Relaxed structures from a DFT study of B on Si's site next to Sb on Si's site in Si (Fd-3m)

They can include metastable forms, forms that only their symmetry keeps from distorting, and reference structures, such as a clean host or a free molecule. Many lattices were held, and may come from another functional. Learned potentials proposed many of the starting structures, and made any amorphous part.

A supercell with the defect (1 B, 1 Sb and 214 Si atoms), relaxed in r2SCAN:
216
Lattice="16.3327 0 0 0 0 16.3327 0 -16.3327 0" pbc="T T T"
Si 0.566 -15.766 0.518
Sb 14.425 -1.907 0.546
Si 6.12 -15.652 0.677
Si 11.554 -15.617 0.665
Si 3.384 -12.949 0.674
Si 8.84 -12.923 0.677
Si 14.292 -12.937 0.68
Si 0.681 -10.213 0.677
Si 6.117 -10.216 0.677
Si 11.571 -10.212 0.679
Si 3.41 -7.492 0.677
Si 8.842 -7.491 0.68
Si 14.294 -7.491 0.677
Si 0.716 -4.779 0.665
Si 6.121 -4.762 0.679
Si 11.559 -4.774 0.691
Si 3.396 -2.041 0.68
Si 8.842 -2.038 0.677
Si 4.757 -14.292 2.037
Si 10.197 -14.276 2.042
Si 15.67 -14.335 1.979
Si 2.041 -11.575 2.037
Si 7.481 -11.567 2.04
Si 12.934 -11.57 2.038
Si 4.766 -8.852 2.04
Si 15.655 -8.851 2.039
Si 10.208 -8.85 2.038
Si 2.057 -6.136 2.042
Si 7.483 -6.125 2.038
Si 12.933 -6.133 2.039
Si 4.762 -3.399 2.038
Si 10.2 -3.4 2.039
Si 1.998 -0.663 1.979
Si 7.482 -0.677 2.039
Si 15.745 -3.472 2.111
Si 12.861 -0.588 2.111
Si 3.373 -15.657 3.372
Si 8.845 -15.65 3.4
Si 14.306 -15.617 3.418
Si 0.676 -12.959 3.372
Si 6.12 -12.933 3.4
Si 11.569 -12.925 3.403
Si 3.4 -10.212 3.4
Si 8.845 -10.209 3.402
Si 14.292 -10.212 3.401
Si 0.682 -7.488 3.4
Si 6.124 -7.488 3.402
Si 11.568 -7.49 3.404
Si 3.408 -4.764 3.403
Si 8.843 -4.765 3.404
Si 14.281 -4.774 3.413
Si 11.559 -2.052 3.413
Si 0.716 -2.026 3.417
Si 6.121 -2.04 3.401
Si 15.656 -11.584 4.746
Si 4.748 -0.677 4.746
Si 2.04 -14.293 4.753
Si 7.484 -14.29 4.762
Si 12.93 -14.275 4.775
Si 4.763 -11.57 4.762
Si 10.207 -11.568 4.764
Si 2.042 -8.849 4.762
Si 7.486 -8.847 4.763
Si 12.933 -8.85 4.764
Si 4.765 -6.126 4.764
Si 10.208 -6.125 4.764
Si 15.657 -6.13 4.768
Si 2.057 -3.403 4.775
Si 7.483 -3.4 4.764
Si 12.933 -3.4 4.772
Si 10.203 -0.675 4.769
Si 15.652 -0.681 4.763
Si 0.682 -15.651 6.123
Si 6.117 -15.653 6.117
Si 11.572 -15.65 6.127
Si 3.4 -12.933 6.12
Si 8.846 -12.931 6.125
Si 14.295 -12.923 6.131
Si 0.679 -10.216 6.117
Si 6.124 -10.209 6.124
Si 11.569 -10.209 6.127
Si 3.401 -7.486 6.125
Si 8.846 -7.487 6.126
Si 14.292 -7.491 6.13
Si 0.682 -4.761 6.127
Si 6.124 -4.763 6.127
Si 11.567 -4.765 6.129
Si 3.41 -2.038 6.131
Si 8.842 -2.041 6.13
Si 14.294 -2.038 6.13
Si 4.763 -14.291 7.483
Si 10.209 -14.29 7.488
Si 15.654 -14.291 7.487
Si 2.042 -11.57 7.483
Si 7.486 -11.569 7.485
Si 12.932 -11.567 7.491
Si 15.656 -8.852 7.491
Si 4.764 -8.846 7.485
Si 10.208 -8.847 7.486
Si 2.042 -6.123 7.488
Si 7.486 -6.124 7.486
Si 12.933 -6.125 7.489
Si 4.766 -3.401 7.491
Si 10.208 -3.4 7.489
Si 15.655 -3.401 7.49
Si 2.042 -0.679 7.487
Si 7.481 -0.677 7.491
Si 12.932 -0.677 7.49
Si 3.402 -15.65 8.848
Si 0.682 -12.93 8.848
Si 6.126 -12.931 8.846
Si 3.402 -10.207 8.846
Si 8.847 -10.209 8.848
Si 6.124 -7.486 8.848
Si 11.569 -7.488 8.848
Si 8.845 -4.763 8.848
Si 8.854 -15.653 8.855
Si 14.295 -15.652 8.852
Si 11.572 -12.933 8.851
Si 14.295 -10.216 8.855
Si 0.68 -7.478 8.855
Si 3.4 -4.761 8.851
Si 14.292 -4.762 8.85
Si 0.681 -2.038 8.852
Si 6.117 -2.038 8.854
Si 11.571 -2.04 8.851
Si 2.043 -14.289 10.207
Si 7.488 -14.291 10.209
Si 12.935 -14.292 10.214
Si 4.765 -11.568 10.206
Si 10.209 -11.57 10.209
Si 15.653 -11.58 10.219
Si 12.932 -8.852 10.206
Si 2.042 -8.844 10.209
Si 7.486 -8.846 10.208
Si 4.763 -6.123 10.209
Si 10.207 -6.126 10.206
Si 15.656 -6.108 10.223
Si 2.041 -3.398 10.214
Si 7.481 -3.401 10.206
Si 12.934 -3.399 10.209
Si 4.752 -0.679 10.219
Si 10.225 -0.677 10.223
Si 15.656 -0.677 10.215
Si 6.124 -15.65 11.569
Si 11.6 -15.657 11.598
Si 0.687 -15.646 11.574
Si 3.404 -12.928 11.567
Si 8.851 -12.933 11.572
Si 14.297 -12.949 11.588
Si 0.682 -10.209 11.569
Si 6.125 -10.207 11.57
Si 11.572 -10.213 11.572
Si 3.4 -7.482 11.572
Si 8.846 -7.486 11.57
Si 14.295 -7.492 11.562
Si 6.12 -4.761 11.572
Si 11.569 -4.764 11.563
Si 0.676 -4.733 11.598
Si 3.384 -2.035 11.588
Si 8.84 -2.038 11.562
Si 14.292 -2.041 11.575
Si 4.765 -14.289 12.928
Si 10.218 -14.293 12.932
Si 2.043 -11.568 12.928
Si 7.489 -11.57 12.93
Si 12.935 -11.576 12.931
Si 4.763 -8.844 12.93
Si 10.209 -8.849 12.929
Si 15.654 -8.848 12.93
Si 2.04 -6.115 12.932
Si 7.484 -6.123 12.929
Si 12.93 -6.136 12.914
Si 4.757 -3.398 12.931
Si 10.197 -3.403 12.914
Si 7.485 -0.679 12.93
Si 15.651 -14.318 12.957
Si 15.67 -3.34 12.973
Si 2.014 -0.681 12.957
Si 12.993 -0.663 12.973
Si 8.849 -15.651 14.29
Si 3.397 -15.646 14.285
Si 11.6 -12.959 14.296
Si 0.687 -12.935 14.285
Si 6.124 -12.93 14.289
Si 3.402 -10.209 14.289
Si 8.854 -10.216 14.292
Si 14.295 -10.213 14.291
Si 0.682 -7.484 14.29
Si 6.117 -7.478 14.292
Si 11.572 -7.488 14.289
Si 8.845 -4.761 14.289
Si 14.306 -4.779 14.256
Si 3.373 -4.733 14.296
Si 6.12 -2.038 14.291
Si 11.554 -2.027 14.256
Si 14.453 -15.766 14.405
Si 0.566 -1.88 14.405
B 15.759 -0.574 15.545
Si 12.993 -14.335 15.634
Si 10.225 -11.584 15.648
Si 15.656 -11.577 15.648
Si 7.481 -8.852 15.649
Si 12.932 -8.851 15.649
Si 4.748 -6.107 15.648
Si 10.203 -6.13 15.647
Si 12.861 -3.472 15.559
Si 7.482 -3.401 15.649
Si 1.998 -3.34 15.634
Si 4.756 -0.677 15.648
Si 2.014 -14.318 15.653
Si 7.485 -14.291 15.651
Si 4.752 -11.58 15.651
Si 2.042 -8.848 15.651
Si 15.652 -6.124 15.652
Si 10.209 -0.681 15.652
